Relaxed structures: In0.3125Ga0.6875As0.75Sb0.25/In0.125Al0.75Ga0.125As0.625Sb0.375 on In0.25Al0.75As0.75Sb0.25(001)

Each layer is strained to the substrate's lattice, and an alloy is one quasirandom cell.

Bulk In0.3125Ga0.6875As0.75Sb0.25, strained in its (001) plane (12 As, 11 Ga, 5 In and 4 Sb atoms), relaxed in r2SCAN+rVV10:
32
Lattice="8.3325 0 0 0 8.3325 0 0 0 11.8251" pbc="T T T"
Ga 0.063 4.181 0.576
Ga 4.107 4.162 0.571
Ga 4.172 8.331 0.683
In 8.303 8.319 0.724
As 2.096 4.14 1.999
As 2.199 0.018 2.079
Sb 6.238 4.232 2.122
As 6.107 8.263 2.172
In 2.208 6.245 3.576
In 2.132 2.07 3.666
Ga 6.11 6.353 3.678
In 6.21 1.982 3.765
Sb 8.264 6.387 5.135
As 0.03 1.907 5.232
As 4.226 6.295 5.261
As 4.146 2.06 5.355
In 8.322 4.082 6.616
Ga 4.185 4.195 6.582
Ga 0.007 0.047 6.833
Ga 4.166 8.331 6.771
As 2.098 0.007 8.198
As 6.242 0.019 8.213
Sb 2.189 4.175 8.232
Sb 6.149 4.162 8.255
Ga 2.128 1.986 9.682
Ga 6.212 1.997 9.7
Ga 6.225 6.347 9.68
Ga 2.111 6.36 9.665
As 0.004 2.122 11.009
As 0.014 6.215 10.988
As 4.17 2.023 11.101
As 4.155 6.308 11.082

Bulk In0.125Al0.75Ga0.125As0.625Sb0.375, strained in its (001) plane (12 Al, 10 As, 2 Ga, 2 In and 6 Sb atoms), relaxed in r2SCAN+rVV10:
32
Lattice="8.3325 0 0 0 8.3325 0 0 0 11.7849" pbc="T T T"
Al 0.029 4.286 0.805
Al 0.03 8.202 0.811
Al 4.131 4.2 0.918
In 4.135 8.317 0.904
As 6.278 4.3 2.19
As 2.041 4.203 2.275
As 6.375 8.199 2.27
As 1.947 8.295 2.348
Al 1.967 2.089 3.603
In 6.373 2.098 3.656
Al 2.057 6.241 3.713
Al 6.272 6.235 3.747
As 0.03 6.235 5.12
As 4.132 6.246 5.09
As 0.14 2.09 5.204
Sb 4.06 2.079 5.18
Al 0.116 4.184 6.512
Ga 0.098 8.308 6.524
Al 4.044 4.304 6.615
Ga 4.06 8.204 6.609
As 2.033 4.215 8.047
Sb 6.289 4.209 8.014
Sb 6.275 8.292 8.041
As 2.045 8.286 8.054
Al 2.053 2.091 9.378
Al 1.96 6.243 9.484
Al 6.264 2.1 9.556
Al 6.402 6.234 9.674
Sb 4.114 2.177 11.029
Sb 4.127 6.169 10.987
Sb 0.041 2.074 11.108
As 0.073 6.247 11.091

A superlattice of the two layers (18 Al, 35 As, 17 Ga, 13 In and 13 Sb atoms), relaxed in r2SCAN:
96
Lattice="8.3325 0 0 0 8.3325 0 0 0 35.4153" pbc="T T T"
Ga 4.095 4.251 0.646
Ga 4.172 8.22 0.638
Ga 0.083 4.208 0.665
In 8.316 8.277 0.672
As 2.103 4.177 2.085
As 6.115 8.23 2.137
As 2.204 8.303 2.063
Sb 6.238 4.242 2.17
In 2.143 2.041 3.656
In 2.196 6.267 3.655
Ga 6.123 6.361 3.704
In 6.201 1.954 3.753
As 0.028 1.888 5.224
Sb 8.25 6.386 5.192
As 4.242 6.296 5.291
As 4.148 2.047 5.361
In 8.319 4.055 6.633
Ga 4.189 4.185 6.605
Ga 4.171 8.33 6.783
Ga 0.005 0.055 6.861
As 2.105 0.006 8.206
As 6.236 0.021 8.229
Sb 2.189 4.171 8.257
Sb 6.149 4.155 8.287
Ga 2.135 1.971 9.698
Ga 6.205 1.981 9.723
Ga 2.118 6.371 9.688
Ga 6.219 6.358 9.704
As 0.005 2.096 11.01
As 0.015 6.24 11.001
As 4.168 2.001 11.13
As 4.154 6.325 11.125
Ga 0.065 4.174 12.348
Ga 4.102 4.15 12.392
Ga 4.171 0.008 12.597
In 8.305 8.325 12.603
As 2.073 4.124 13.777
Sb 6.259 4.221 13.89
As 2.182 0.041 14.004
As 6.128 8.272 14.095
In 2.166 6.183 15.385
In 2.074 2.148 15.548
Ga 6.147 6.278 15.503
In 6.253 2.057 15.632
As 4.216 6.132 17.003
Sb 8.273 6.258 17.014
As 0.014 2.086 17.218
As 4.145 2.205 17.153
Al 4.173 4.209 18.545
In 4.148 8.295 18.508
Al 0.009 0.039 18.582
Al 8.318 4.139 18.576
As 2.079 4.202 19.931
As 6.244 4.276 19.928
As 6.333 8.235 19.983
As 1.992 8.315 20.021
Al 2.013 2.106 21.288
In 6.318 2.1 21.408
Al 2.059 6.242 21.375
Al 6.268 6.245 21.432
As 0.035 6.242 22.792
As 4.125 6.25 22.777
As 0.15 2.099 22.865
Sb 4.035 2.087 22.94
Al 0.119 4.189 24.189
Ga 0.105 8.319 24.195
Al 4.041 4.327 24.329
Ga 4.054 8.19 24.317
As 2.023 4.225 25.743
Sb 6.298 4.218 25.708
As 2.035 8.286 25.744
Sb 6.286 8.293 25.725
Al 2.05 2.091 27.06
Al 6.269 2.099 27.242
Al 1.954 6.252 27.174
Al 6.411 6.244 27.368
Sb 4.111 2.163 28.706
Sb 4.123 6.186 28.67
Sb 0.046 2.07 28.797
As 0.08 6.255 28.784
Al 0.044 4.288 30.265
Al 0.036 8.201 30.295
Al 4.117 4.197 30.356
In 4.125 8.319 30.4
As 6.27 4.307 31.593
As 2.053 4.198 31.748
As 6.382 8.193 31.748
As 1.935 8.3 31.861
Al 1.956 2.107 33.116
In 6.392 2.134 33.068
Al 2.067 6.223 33.204
Al 6.261 6.196 33.186
Sb 4.109 2.073 34.61
As 0.002 6.133 34.555
As 4.16 6.232 34.569
As 0.096 2.182 34.685
